Relaxed surfaces of Zn2PdO4 (P4122)

Miller indices refer to the conventional cell with roughly a = 6.0 Å, c = 8.5 Å. A slab's termination, or an adsorbate's site, needn't be the most stable one. Unless it was free, the lattice is the bulk crystal's, which may come from another functional.

A (001) slab (64 O, 16 Pd and 32 Zn atoms), relaxed in r2SCAN:
112
Lattice="8.5198 0 0 0 8.5198 0 0 0 31.1542" pbc="T T F"
Zn 5.747 0.85 7.925
O 3.121 0.926 8.01
O 5.454 2.871 8.068
O 7.242 5.112 8.092
Zn 1.138 0.982 8.248
O 7.624 1.176 8.208
Zn 5.335 5.172 8.249
O 3.448 5.504 8.225
O 1.23 7.493 8.203
Pd 3.189 7.462 8.249
Pd 7.452 3.164 8.269
O 5.23 7.544 8.266
O 0.912 3.127 8.366
Zn 8.479 6.293 9.06
Zn 3.973 2.162 9.224
O 7.546 3.092 10.217
Zn 3.216 5.255 10.205
O 3.334 7.437 10.196
Zn 7.608 0.906 10.306
O 1.066 1.193 10.331
Pd 1.053 3.186 10.336
O 5.285 5.435 10.327
Pd 5.359 7.44 10.294
O 7.335 7.432 10.32
O 5.392 0.948 10.36
O 3.018 3.254 10.414
O 1.094 5.213 10.4
Zn 2.152 0.003 11.398
Zn 6.396 4.276 11.388
O 3.074 5.329 12.341
O 5.408 7.558 12.296
O 7.35 1.03 12.362
Pd 5.359 1.07 12.388
O 5.309 3.057 12.449
O 1.132 3.329 12.353
Zn 3.267 3.294 12.448
Pd 1.085 5.344 12.409
Zn 7.53 7.495 12.402
O 3.336 1.127 12.514
O 7.58 5.374 12.53
O 1.044 7.335 12.452
Zn 0.016 2.142 13.472
Zn 4.276 6.397 13.454
O 5.24 1.117 14.395
O 0.975 5.389 14.421
Pd 3.212 1.073 14.514
O 3.251 3.07 14.497
Zn 5.291 3.249 14.526
Pd 7.467 5.33 14.529
O 7.501 7.323 14.482
Zn 1.018 7.518 14.528
O 1.219 1.035 14.558
O 7.418 3.304 14.639
O 5.471 5.29 14.551
O 3.159 7.567 14.62
Zn 2.132 4.266 15.582
Zn 6.392 8.514 15.572
O 3.158 0.956 16.516
O 7.419 5.213 16.534
Zn 1.031 1.011 16.628
O 5.479 3.225 16.596
Pd 7.472 3.187 16.64
Zn 5.278 5.262 16.627
Pd 3.207 7.45 16.625
O 1.211 7.49 16.603
O 7.511 1.19 16.657
O 3.241 5.456 16.672
O 5.235 7.39 16.733
O 0.98 3.143 16.759
Zn 4.276 2.118 17.682
Zn 0.016 6.383 17.7
O 7.596 3.133 18.641
O 3.32 7.406 18.624
Zn 7.526 0.966 18.706
O 1.049 1.203 18.705
O 5.304 5.444 18.702
Pd 5.345 7.436 18.745
O 5.392 0.931 18.801
Pd 1.099 3.19 18.766
O 3.09 3.23 18.792
Zn 3.27 5.285 18.752
O 7.334 7.451 18.813
O 1.148 5.221 18.859
Zn 6.412 4.257 19.756
Zn 2.136 8.504 19.766
O 7.278 1.006 20.741
Pd 5.312 1.074 20.818
O 5.326 3.066 20.823
O 1.133 3.312 20.794
Zn 3.348 3.354 20.849
O 3.075 5.348 20.835
O 1.025 7.344 20.827
O 5.354 7.567 20.754
O 3.286 1.168 20.937
Pd 1.099 5.34 20.86
Zn 7.476 7.524 20.949
O 7.594 5.343 20.958
Zn 8.233 2.098 21.931
Zn 4.219 6.487 22.095
O 5.172 1.133 22.788
Pd 3.192 1.096 22.885
O 3.364 3.084 22.946
Zn 5.398 3.278 22.906
O 0.971 5.235 22.889
Pd 7.449 5.318 22.905
O 7.708 7.276 22.93
Zn 1.075 7.607 22.905
O 5.49 5.287 22.951
O 1.194 1.389 23.087
O 7.381 3.334 23.144
O 2.983 7.667 23.062
Zn 1.487 3.41 23.229

A (001) slab (32 O, 8 Pd and 16 Zn atoms), relaxed in r2SCAN with the first 28 atoms held:
56
Lattice="6.0244 0 0 0 6.0244 0 0 0 30.2062" pbc="T T F"
O 3.131 1.544 11.359
O 5.912 1.576 11.43
Zn 4.607 0 11.465
Pd 4.53 3.012 11.465
O 5.912 4.448 11.5
O 3.131 4.48 11.572
Zn 1.516 1.516 12.52
O 4.48 3.131 13.468
O 4.448 5.912 13.539
Pd 3.012 4.53 13.574
Zn 0 4.607 13.574
O 1.576 5.912 13.61
O 1.544 3.131 13.681
Zn 4.509 1.516 14.629
O 0.112 4.448 15.649
O 2.893 4.48 15.577
Zn 1.417 0 15.684
O 0.112 1.576 15.719
Pd 1.495 3.012 15.684
O 2.893 1.544 15.79
Zn 4.509 4.509 16.738
O 1.544 2.893 17.686
O 1.576 0.112 17.758
O 4.448 0.112 17.828
Zn 0 1.417 17.793
Pd 3.012 1.495 17.793
O 4.48 2.893 17.9
Zn 1.516 4.509 18.848
O 2.758 4.551 7.193
O 0.256 1.515 7.303
Pd 1.474 3.051 7.348
O 0.142 4.507 7.267
Zn 1.464 5.994 7.317
O 2.813 1.535 7.401
Zn 4.44 4.533 8.145
Zn 5.931 1.386 9.282
O 1.538 2.91 9.282
O 4.384 0.087 9.403
O 1.529 0.153 9.43
Pd 2.986 1.488 9.363
O 4.47 2.89 9.453
Zn 1.511 4.538 10.433
O 3.12 1.554 19.841
Zn 4.573 5.967 19.838
O 5.847 1.543 19.949
Pd 4.511 3.033 19.89
O 3.151 4.501 19.94
O 5.905 4.461 19.901
Zn 1.475 1.596 21.069
O 4.46 3.181 21.935
Zn 0.148 4.605 21.944
Pd 2.922 4.53 22.097
O 1.573 5.98 22.137
O 1.469 3.192 22.18
O 4.549 5.725 22.204
Zn 4.394 1.442 22.3

A (110) slab (48 O, 12 Pd and 24 Zn atoms), relaxed in r2SCAN:
84
Lattice="8.4371 0 0 0 8.5198 0 0 0 27.0597" pbc="T T F"
O 0.055 0.873 7.968
O 6.169 7.647 7.963
O 1.918 3.05 8.125
O 4.308 5.471 8.124
Zn 0.046 3.268 8.25
Zn 6.178 5.249 8.249
O 4.057 0.931 8.325
Pd 2.025 1.064 8.282
O 6.503 3.099 8.346
O 8.158 5.42 8.346
Pd 4.202 7.456 8.282
O 2.17 7.59 8.324
Zn 6.433 1.054 8.363
Zn 8.226 7.466 8.363
Zn 3.113 4.26 9.095
O 2.083 1.035 10.23
O 4.142 7.483 10.23
O 8.272 3.28 10.348
O 6.39 5.238 10.348
Zn 4.148 1.072 10.392
O 6.203 1.258 10.353
O 4.265 3.204 10.431
Pd 6.28 3.212 10.355
O 1.96 5.315 10.432
Pd 8.382 5.306 10.356
O 0.021 7.259 10.353
Zn 2.076 7.445 10.391
Zn 0.985 2.144 11.439
Zn 5.241 6.375 11.439
Zn 6.275 0.997 12.361
O 4.184 1.204 12.424
O 6.145 3.157 12.367
O 0.081 5.362 12.367
O 2.042 7.315 12.424
Zn 8.388 7.523 12.361
Pd 4.154 3.202 12.469
O 2.158 3.297 12.543
O 4.068 5.222 12.543
Pd 2.071 5.317 12.469
O 8.339 1.026 12.598
O 6.324 7.494 12.598
Zn 3.113 0 13.537
Zn 7.331 4.26 13.523
O 6.377 0.963 14.516
O 4.12 3.234 14.462
O 2.106 5.286 14.462
O 8.286 7.558 14.516
Pd 8.373 1.057 14.591
O 8.402 3.056 14.635
O 6.26 5.465 14.636
Pd 6.29 7.463 14.591
O 1.926 1.102 14.693
Zn 2.057 3.263 14.699
Zn 4.169 5.257 14.699
O 4.299 7.418 14.692
Zn 5.203 2.116 15.621
Zn 1.022 6.405 15.621
O 0.047 1.056 16.629
O 6.178 7.465 16.628
Pd 2.061 1.048 16.704
O 4.053 0.98 16.712
O 1.984 3.001 16.707
Zn 8.367 3.187 16.668
Zn 6.294 5.334 16.669
O 4.24 5.52 16.706
O 2.172 7.542 16.712
Pd 4.163 7.474 16.704
O 6.302 3.225 16.829
O 8.36 5.297 16.83
Zn 7.332 0 17.964
O 2.285 1.161 18.714
Zn 2.214 3.206 18.697
O 8.275 3.329 18.735
O 6.388 5.19 18.736
Zn 4.008 5.314 18.697
O 3.94 7.36 18.713
Zn 4.264 0.992 18.81
Pd 6.243 3.196 18.778
Pd 8.42 5.324 18.778
Zn 1.96 7.53 18.811
O 6.136 1.21 18.935
O 0.089 7.309 18.935
O 4.274 3.387 19.092
O 1.951 5.133 19.096

A (100) slab (64 O, 16 Pd and 32 Zn atoms), relaxed in r2SCAN:
112
Lattice="8.4371 0 0 0 12.0488 0 0 0 26.3288" pbc="T T F"
O 6.457 1.481 7.149
O 6.198 4.543 7.149
O 6.456 7.506 7.151
O 6.199 10.567 7.151
Zn 5.136 0.173 7.466
Zn 7.52 5.851 7.466
Zn 5.135 6.198 7.467
Zn 7.521 11.875 7.467
Pd 6.328 3.012 8.515
Pd 6.328 9.037 8.518
O 4.315 2.908 8.646
O 8.341 3.116 8.646
O 4.315 8.933 8.65
O 8.341 9.14 8.65
O 3.745 0.219 8.65
O 0.474 5.806 8.65
O 3.745 6.244 8.653
O 0.474 11.829 8.653
Zn 0.768 1.546 9.159
Zn 3.45 4.479 9.159
Zn 0.769 7.569 9.161
Zn 3.45 10.504 9.161
O 6.203 1.55 9.914
O 6.453 4.474 9.914
O 6.202 7.575 9.917
O 6.453 10.498 9.917
Pd 4.203 1.523 10.1
Pd 0.015 4.501 10.1
Pd 4.203 7.548 10.104
Pd 0.016 10.525 10.104
O 2.218 1.583 10.387
O 2 4.442 10.387
O 2.218 7.607 10.39
O 2 10.466 10.39
O 4.188 0.089 11.52
O 0.03 5.936 11.52
O 4.188 6.113 11.523
O 0.03 11.96 11.523
Zn 7.29 1.507 11.559
O 4.145 2.906 11.613
O 0.074 3.118 11.613
Zn 5.366 4.518 11.559
Zn 7.29 7.532 11.562
O 4.145 8.93 11.616
O 0.074 9.143 11.616
Zn 5.365 10.542 11.562
Zn 2.109 0 11.799
Pd 2.109 3.012 11.761
Zn 2.109 6.024 11.799
Pd 2.109 9.037 11.764
O 2.181 1.55 13.116
O 2.037 4.474 13.116
O 2.181 7.574 13.118
O 2.037 10.499 13.118
Zn 4.219 1.363 13.163
O 6.256 1.549 13.211
O 6.4 4.475 13.211
Zn 0 4.661 13.163
Zn 4.218 7.387 13.166
O 6.256 7.574 13.213
O 6.4 10.499 13.213
Zn 0 10.686 13.166
Zn 6.328 0 14.529
Zn 6.328 6.024 14.529
Pd 6.328 3.012 14.565
Pd 6.328 9.037 14.568
O 4.292 2.906 14.713
O 8.363 3.118 14.713
O 4.292 8.931 14.716
O 8.364 9.142 14.716
O 4.249 0.089 14.806
Zn 1.147 1.507 14.767
Zn 3.072 4.517 14.767
O 8.407 5.936 14.806
O 4.249 6.113 14.808
Zn 1.147 7.531 14.769
Zn 3.071 10.542 14.769
O 8.407 11.96 14.808
O 6.219 1.583 15.939
O 6.437 4.442 15.939
O 6.219 7.607 15.941
O 6.437 10.466 15.941
Pd 4.234 1.523 16.225
Pd 8.422 4.501 16.225
Pd 4.234 7.547 16.228
Pd 8.422 10.526 16.228
O 2.235 1.551 16.411
O 1.984 4.474 16.411
O 2.234 7.575 16.415
O 1.984 10.498 16.415
Zn 7.668 1.545 17.168
Zn 4.988 4.48 17.168
Zn 7.669 7.57 17.17
Zn 4.987 10.503 17.17
O 4.692 0.219 17.676
O 4.122 2.909 17.679
O 0.096 3.116 17.679
O 7.963 5.805 17.676
O 4.693 6.243 17.678
O 4.122 8.932 17.683
O 0.096 9.141 17.683
O 7.963 11.83 17.678
Pd 2.109 3.012 17.811
Pd 2.109 9.037 17.814
Zn 3.303 0.174 18.862
Zn 0.916 5.851 18.862
Zn 3.301 6.198 18.863
Zn 0.917 11.875 18.863
O 1.981 1.482 19.177
O 2.238 4.543 19.177
O 1.98 7.505 19.18
O 2.239 10.568 19.18

A (103) slab (64 O, 16 Pd and 32 Zn atoms), relaxed in r2SCAN with the first 44 atoms held:
112
Lattice="6.0244 0 0 0 19.9455 0 0 0 24.4413" pbc="T T F"
O 3.131 12.166 10.737
O 0.112 2.126 10.848
O 2.893 2.125 10.769
O 1.544 7.037 10.804
O 5.912 12.226 10.788
O 4.448 17.047 10.866
O 1.576 17.077 10.929
O 4.48 7.128 10.997
Zn 1.516 8.993 11.173
Zn 4.509 18.983 11.164
Zn 0 15.879 11.449
Pd 1.495 0.84 11.487
Zn 0 5.746 11.524
Pd 3.012 5.815 11.492
Zn 4.607 10.812 11.487
Pd 3.012 15.809 11.482
Zn 4.509 2.642 11.81
Zn 1.516 12.632 11.801
O 1.576 4.548 12.045
O 4.48 14.497 11.977
O 4.448 4.578 12.108
O 0.112 19.499 12.126
O 5.912 9.399 12.185
O 3.131 9.458 12.237
O 1.544 14.587 12.17
O 2.893 19.5 12.205
Pd 4.53 8.083 12.761
Zn 1.417 18.056 12.761
O 3.131 6.707 13.285
O 5.912 6.767 13.337
O 2.893 16.611 13.318
O 1.544 1.579 13.352
O 4.448 11.588 13.414
O 0.112 16.613 13.396
O 4.48 1.669 13.545
O 1.576 11.618 13.477
Zn 1.516 3.534 13.721
Zn 4.509 13.524 13.713
Pd 3.012 0.357 14.04
Zn 4.607 5.353 14.035
Zn 0 10.42 13.998
Pd 3.012 10.35 14.03
Pd 1.495 15.326 14.035
Zn 0 0.287 14.073
O 3.192 0.344 7.216
Pd 4.364 18.909 7.769
O 2.911 7.489 8.148
Zn 1.52 8.768 8.107
O 0.092 7.52 8.19
O 1.539 12.379 8.223
O 3.162 17.472 8.191
O 5.866 17.629 8.21
O 4.484 2.509 8.348
O 1.593 2.486 8.409
O 4.464 12.553 8.456
Pd 3.029 1.295 8.912
Zn 0.017 1.459 8.903
Pd 1.486 6.284 8.892
Zn 0.013 11.327 8.949
Pd 3.027 11.267 8.906
Zn 4.627 16.33 8.945
Zn 4.512 4.255 8.965
Zn 1.477 14.069 9.015
Zn 1.49 18.028 9.144
Zn 4.491 8.049 9.172
O 4.615 0.012 9.391
O 1.522 10.032 9.483
O 4.541 10.025 9.461
O 1.548 0.066 9.615
O 0.106 4.995 9.598
O 5.862 14.855 9.594
O 2.887 5.006 9.66
O 3.117 14.896 9.661
Zn 1.452 3.544 10.151
Pd 4.515 13.523 10.197
Zn 1.502 7.113 14.394
O 4.481 9.038 14.512
Zn 4.494 17.043 14.466
O 0.135 13.983 14.617
O 1.566 19.031 14.567
O 5.896 3.931 14.663
O 1.567 9.105 14.696
O 2.897 14.053 14.747
O 4.427 19.038 14.675
O 3.116 3.991 14.81
Pd 4.553 2.641 15.326
Zn 1.368 12.549 15.472
O 3.205 1.17 15.925
O 5.934 1.358 15.866
O 2.842 11.127 15.864
O 1.556 16.122 15.879
O 1.546 6.124 16.022
O 4.507 6.128 15.967
O 0.083 11.057 15.953
O 4.555 16.089 16.141
Zn 1.082 17.959 16.145
Zn 4.466 8.062 16.296
Zn 1.558 2.043 16.536
Zn 0.052 4.932 16.549
Pd 3.003 4.913 16.525
Pd 3.043 14.849 16.526
Pd 1.473 9.639 16.595
Zn 4.493 11.831 16.557
Zn 5.964 14.786 16.577
Zn 4.783 19.759 16.551
O 4.511 3.67 17.024
O 4.426 13.615 17.138
O 1.515 13.741 17.071
O 1.56 3.774 17.224
O 0.086 8.549 17.169
O 2.947 8.703 17.253
O 0.049 18.774 17.387

A (211) slab (64 O, 16 Pd and 32 Zn atoms), relaxed in r2SCAN with the first 40 atoms held:
112
Lattice="10.3672 0 0 -3.3656 11.5084 0 0 0 25.2469" pbc="T T F"
Pd 6.9 2.892 10.942
Zn 5.217 8.698 11.028
O 8.599 2.009 11.543
O 7.84 4.589 11.541
O 1.907 7.618 11.543
O 6.971 7.666 11.475
O 6.162 10.457 11.479
O 3.527 1.951 11.616
O 2.701 4.766 11.712
O 0.897 10.477 11.73
Zn 1.694 1.329 11.927
Zn 0.023 7.087 11.902
Zn 5.15 0.763 12.16
Pd -0.868 3.694 12.23
Pd 4.302 3.678 12.24
Pd 3.467 6.569 12.245
Zn 2.677 9.502 12.198
Zn -2.609 9.379 12.273
Zn 8.606 0.299 12.56
Zn 6.911 6.029 12.552
O 5.96 2.658 12.727
O 4.273 8.306 12.801
O -0.037 5.387 12.876
O 5.027 5.469 12.863
O -0.829 8.521 12.932
O 0.733 2.731 12.962
O -1.665 11.157 12.992
O 3.407 11.249 12.974
Pd 0.034 10.223 13.509
Zn 1.717 4.521 13.594
O 3.47 3.489 14.042
O 2.661 6.28 14.045
O 4.339 0.411 14.107
O 8.773 3.44 14.109
O 1.733 9.34 14.109
O 7.028 9.282 14.183
O 9.567 0.589 14.278
O 7.763 6.3 14.296
Zn 6.889 2.91 14.469
Zn 5.195 8.661 14.493
Zn 7.989 6.36 7.298
O -0.781 5.436 7.71
O -1.646 8.083 7.862
Pd 0.048 7.106 8.414
O 3.507 0.341 8.912
Zn 1.984 1.444 8.866
O 2.744 3.15 8.893
O 6.991 6.165 8.936
O 8.836 0.274 8.962
O 1.74 6.23 8.951
O 1.002 8.771 8.951
O 7.781 3.142 9.201
O 6.247 8.961 9.187
Zn 8.764 4.826 9.473
Zn 4.262 2.041 9.632
Zn 9.396 2.082 9.639
Pd 2.595 7.879 9.631
Zn 3.769 11.338 9.644
Pd 7.807 7.888 9.659
Pd 6.94 10.733 9.693
Zn 5.434 5.583 9.789
Zn 1.789 4.451 9.901
Zn 0.085 10.249 9.92
O -0.911 6.803 10.138
O 0.687 1.023 10.184
O 6.012 1.216 10.324
O -1.824 9.629 10.315
O 3.476 9.578 10.303
O 5.205 3.806 10.4
O -0.061 3.866 10.384
O 4.232 6.91 10.401
Zn -1.75 8.084 14.724
Pd -0.023 2.388 14.833
Zn -0.87 5.3 14.765
Pd -2.571 11.047 14.829
Pd 2.628 11.05 14.797
Zn 4.25 5.123 14.867
Zn 1.798 7.641 15.123
Zn 3.432 1.862 15.232
O 0.77 4.159 15.343
O -0.909 9.973 15.28
O 6.877 1.196 15.434
O 1.547 1.3 15.379
O 6.027 4.343 15.476
O 5.166 6.966 15.549
O 4.201 10.041 15.535
O -0.082 7.093 15.606
Pd 6.875 6.031 16.084
Zn 8.661 0.458 16.446
O 9.499 2.204 16.602
O 6.926 10.855 16.585
O 8.569 5.184 16.667
O 7.818 7.729 16.663
O 1.842 10.764 16.659
O 3.512 5.062 16.808
O 2.67 7.907 16.838
Zn 0.222 9.768 16.825
O 4.325 2.139 16.878
Zn 1.613 4.89 16.906
Zn 6.673 9.135 17.203
Zn 8.244 3.389 17.327
Zn 5.15 3.846 17.349
Pd 4.276 6.844 17.323
Pd 3.435 9.711 17.312
Zn 5.975 1.228 17.354
Pd -0.815 6.866 17.418
O 5.877 5.773 17.798
O 4.974 8.622 17.924
O 4.046 11.449 17.904
O 6.666 2.894 18.124
O 0.538 5.771 18.13
O -0.274 8.545 18.102

A (112) slab (64 O, 16 Pd and 32 Zn atoms), relaxed in r2SCAN:
112
Lattice="8.5198 0 0 0 11.9905 0 0 0 26.5012" pbc="T T F"
O 0.898 9.672 7.179
O 1.187 6.677 7.321
Zn 7.618 9.595 7.407
O 5.569 9.668 7.446
Pd 3.003 6.569 7.542
O 5.032 6.759 7.457
O 3.539 4.78 8.165
Zn 2.042 9.732 8.611
O 7.193 2.301 8.74
Zn 5.442 5.247 8.718
O 3.281 8.159 8.736
O 3.382 1.987 8.808
O 7.353 5.038 8.795
Zn 8.447 6.591 8.751
Pd 5.306 8.167 8.771
O 7.281 8.154 8.818
Pd 5.326 11.089 8.795
O 7.316 11.138 8.785
O 3.338 11.187 8.827
Zn 5.288 2.193 8.96
Zn 2.421 3.606 9.099
Zn 8.216 0.779 9.152
O 5.425 9.676 10.149
O 5.183 0.543 10.2
Pd 3.192 0.609 10.214
O 5.442 3.749 10.204
Pd 7.424 3.664 10.187
O 5.181 6.73 10.179
Zn 7.564 9.64 10.212
O 1.195 0.666 10.294
O 0.965 3.684 10.319
O 1.17 6.644 10.4
Zn 3.243 6.771 10.369
O 1.046 9.571 10.399
O 7.49 2.21 11.627
O 3.139 1.985 11.716
O 7.58 5.019 11.696
Pd 1.079 5.127 11.734
O 3.065 5.192 11.681
Zn 6.376 6.598 11.734
Zn 0.999 11.156 11.704
Zn 6.391 0.617 11.804
Zn 0.997 2.096 11.808
Zn 4.258 3.646 11.787
Pd 1.068 8.133 11.766
O 7.557 8.211 11.804
Zn 4.243 9.678 11.773
O 7.482 10.984 11.833
O 3.098 11.276 11.757
O 3.057 8.13 11.853
O 1.025 3.686 13.12
O 1.135 6.587 13.102
O 0.926 9.566 13.148
O 1.185 0.611 13.196
Pd 3.172 0.624 13.242
Zn 7.501 3.567 13.228
Zn 3.241 6.647 13.273
O 5.445 9.603 13.305
Pd 7.432 9.59 13.26
O 5.186 0.648 13.354
O 5.395 3.627 13.399
O 5.284 6.528 13.382
O 7.317 2.084 14.648
Zn 8.502 0.536 14.728
O 3.297 2.003 14.698
Pd 5.328 2.081 14.735
Zn 8.518 6.568 14.714
Zn 5.257 8.118 14.694
Zn 2.131 9.597 14.697
O 7.358 10.928 14.744
O 3.222 11.221 14.668
Zn 2.116 3.616 14.767
O 7.325 5.023 14.82
Pd 5.339 5.087 14.767
O 3.32 5.195 14.806
O 7.399 8.229 14.785
Zn 5.259 11.049 14.797
O 3.23 8.004 14.875
O 5.306 0.643 16.102
Zn 7.503 3.443 16.132
O 5.429 3.57 16.101
O 5.225 6.53 16.182
O 5.455 9.548 16.207
Zn 3.304 0.574 16.289
O 0.922 3.484 16.322
O 1.182 6.465 16.298
Pd 3.164 6.55 16.314
Pd 7.451 9.605 16.287
O 0.923 9.671 16.301
O 1.165 0.538 16.352
Zn 3.956 9.435 17.349
Zn 6.681 6.608 17.402
Zn 1.029 8.021 17.542
Pd 1.046 2.047 17.73
O 3.021 2.06 17.683
O 3.093 5.176 17.706
O 7.641 8.227 17.694
O 7.598 11.018 17.674
Pd 1.066 11.115 17.706
O 3.056 11.066 17.717
O 7.541 2.055 17.765
Zn 4.187 3.623 17.751
Zn 1.182 4.967 17.783
O 2.933 7.913 17.761
Zn 6.302 0.482 17.89
O 7.799 5.434 18.336
O 0.772 3.455 19.044
Pd 7.263 3.645 18.959
O 1.309 0.546 19.055
Zn 3.359 0.619 19.094
O 5.447 3.537 19.18
O 5.158 0.542 19.323

A (210) slab (64 O, 16 Pd and 32 Zn atoms), relaxed in r2SCAN:
112
Lattice="8.4371 0 0 0 13.4709 0 0 0 26.2659" pbc="T T F"
O 6.623 9.33 7.157
O 4.526 11.178 7.843
Pd 6.466 11.216 7.828
O 0.033 11.522 7.783
Zn 5.188 8.422 7.963
Zn 7.622 7.913 8.18
O 6.488 13.146 8.32
O 6.191 6.752 8.45
Pd 8.436 13.401 8.468
O 1.984 0.22 8.618
Zn 1.003 10.263 8.749
O 4.779 2.182 8.813
Zn 6.622 2.66 8.823
O 8.323 1.865 8.956
O 3.78 8.906 9.016
Zn 2.003 2.138 9.145
O 0.581 8.508 9.179
O 2.22 3.938 9.585
Zn 5.248 0.535 9.655
O 6.271 10.62 9.658
Pd 4.252 10.723 9.741
Zn 4.135 3.823 9.789
O 6.167 4.215 9.834
O 2.305 10.956 9.91
Zn 3.377 7.535 10.197
Pd 6.332 6.106 10.36
O 8.338 6.169 10.409
O 0.157 12.9 10.361
O 4.312 5.952 10.507
O 4.177 12.646 10.47
Pd 2.177 12.879 10.466
Zn 1.116 4.682 10.988
O 6.498 8.019 10.96
O 2.07 1.289 11.067
Zn 0.026 1.48 11.089
Pd 0.058 8.044 11.087
Zn 7.389 11.414 11.122
O 6.404 1.35 11.178
O 2.022 8.109 11.36
Zn 6.324 3.373 11.726
O 0.105 9.972 11.716
O 4.199 10.127 11.702
O 4.268 3.487 11.83
O 8.404 3.319 11.9
Zn 2.158 10.161 11.918
O 6.23 5.399 12.283
O 2.204 12.143 12.345
Zn 5.371 8.72 12.426
Zn 3.166 2.042 12.519
Pd 4.225 5.368 12.459
O 2.219 5.476 12.542
Zn 4.247 12.009 12.521
O 6.297 12.242 12.473
Pd 6.332 0.687 13.057
O 8.34 0.792 13.129
O 4.121 7.291 13.137
O 0.087 7.516 13.053
O 4.305 0.566 13.213
Pd 2.113 7.396 13.209
O 6.438 2.606 13.724
Zn 7.384 6.041 13.747
Zn 0.029 9.545 13.745
Pd 0.007 2.714 13.807
O 2.079 9.312 13.792
Zn 1.152 12.834 13.84
O 6.422 9.411 13.921
O 2.011 2.684 13.982
Zn 6.377 11.392 14.347
O 0.049 4.596 14.436
O 4.185 4.764 14.366
Zn 2.105 4.71 14.54
O 8.417 11.427 14.564
O 4.324 11.581 14.55
O 6.241 13.444 14.905
O 2.185 6.733 15.088
Zn 3.17 10.14 15.144
Pd 4.277 0.038 15.179
Zn 4.245 6.603 15.177
O 6.289 6.794 15.198
O 2.279 0.063 15.306
Zn 5.335 3.4 15.278
O 0.093 2.131 15.759
Pd 6.395 8.675 15.8
O 8.395 8.908 15.795
O 4.12 1.913 15.857
Pd 2.114 1.976 15.906
O 4.375 8.653 15.905
Zn 7.596 0.548 16.068
O 1.949 3.868 16.432
O 6.524 10.597 16.356
Zn 8.353 4.259 16.476
Pd 0.033 10.83 16.525
Zn 1.029 7.548 16.611
O 2.053 10.934 16.607
O 6.439 4.144 16.681
Zn 6.221 5.944 17.121
O 4.8 13.046 17.087
O 7.999 12.647 17.25
O 4.105 6.217 17.31
Zn 2.404 5.423 17.443
O 0.561 5.901 17.452
Zn 5.221 11.291 17.516
O 6.203 7.863 17.648
O 1.972 1.331 17.816
Pd 4.218 8.153 17.797
O 2.27 8.408 17.946
Zn 3.403 0.169 18.086
Zn 0.97 13.132 18.303
Pd 2.248 10.338 18.438
O 0.308 10.376 18.423
O 4.252 10.031 18.483
O 2.404 12.223 19.109

A (102) slab (48 O, 12 Pd and 24 Zn atoms), relaxed in r2SCAN with the first 36 atoms held:
84
Lattice="6.0244 0 0 0 14.7091 0 0 0 24.6846" pbc="T T F"
O 4.48 1.199 10.459
O 1.544 1.321 10.633
Zn 1.417 4.84 10.615
O 1.544 8.358 10.596
Zn 1.516 10.347 10.62
Zn 4.607 12.194 10.615
Zn 1.516 14.041 10.609
O 4.48 8.48 10.77
O 2.893 3.514 11.413
O 0.112 3.528 11.49
Zn 0 7.21 11.529
Pd 3.012 7.274 11.485
O 5.912 10.923 11.547
O 3.131 10.99 11.588
O 1.576 6.121 12.249
Zn 4.509 0.541 12.337
Pd 1.495 2.372 12.342
Zn 4.509 4.203 12.348
O 4.448 6.161 12.307
Pd 4.53 9.727 12.342
O 1.576 13.332 12.435
O 4.448 13.292 12.378
O 3.131 8.463 13.097
O 5.912 8.53 13.137
O 0.112 1.216 13.195
Zn 0 12.243 13.155
Pd 3.012 12.18 13.2
O 2.893 1.231 13.272
O 4.48 10.973 13.914
O 1.544 3.423 14.051
Zn 1.516 5.413 14.076
Zn 4.607 7.259 14.07
Zn 1.516 9.106 14.065
O 1.544 11.095 14.089
Zn 1.417 14.614 14.07
O 4.48 3.545 14.226
O 1.511 13.085 7.16
Zn 4.502 2.338 7.426
O 4.47 13.301 7.373
Zn 1.436 0.155 7.599
O 5.861 1.122 7.971
O 2.951 8.291 7.987
O 0.068 8.415 8.038
O 3.037 1.177 8.064
Zn 0.025 12.083 8.075
Pd 2.977 12.131 8.094
O 4.378 3.595 8.835
Pd 1.481 7.487 8.825
Zn 4.469 9.09 8.831
O 1.533 11.037 8.831
O 4.496 11.062 8.861
Pd 4.508 14.614 8.861
O 1.513 3.507 9.047
Zn 4.507 5.494 9.248
O 3.129 13.392 9.64
O 0.125 6.195 9.739
O 5.909 13.502 9.696
Pd 2.956 2.412 9.753
Zn 5.996 2.477 9.773
O 2.848 6.183 9.822
Pd 3.007 2.336 14.946
O 5.91 5.974 14.942
O 0.088 13.287 14.915
O 2.866 13.273 14.86
O 3.116 6.095 15.033
Zn 0.001 2.225 15.189
Zn 4.494 14.113 15.42
O 1.603 1.174 15.621
O 4.429 1.211 15.701
Pd 4.523 4.781 15.798
Pd 1.468 12.157 15.842
O 1.522 8.366 15.897
O 4.542 8.38 15.91
Zn 4.468 10.373 15.874
O 3.095 3.581 16.513
O 5.902 3.648 16.561
Zn 0.02 7.144 16.618
Pd 3.035 7.232 16.647
O 0.065 11.07 16.748
O 2.887 11.091 16.787
Zn 1.491 4.465 17.011
Zn 1.48 9.847 17.036
O 4.468 6.085 17.335
O 1.566 6.283 17.525
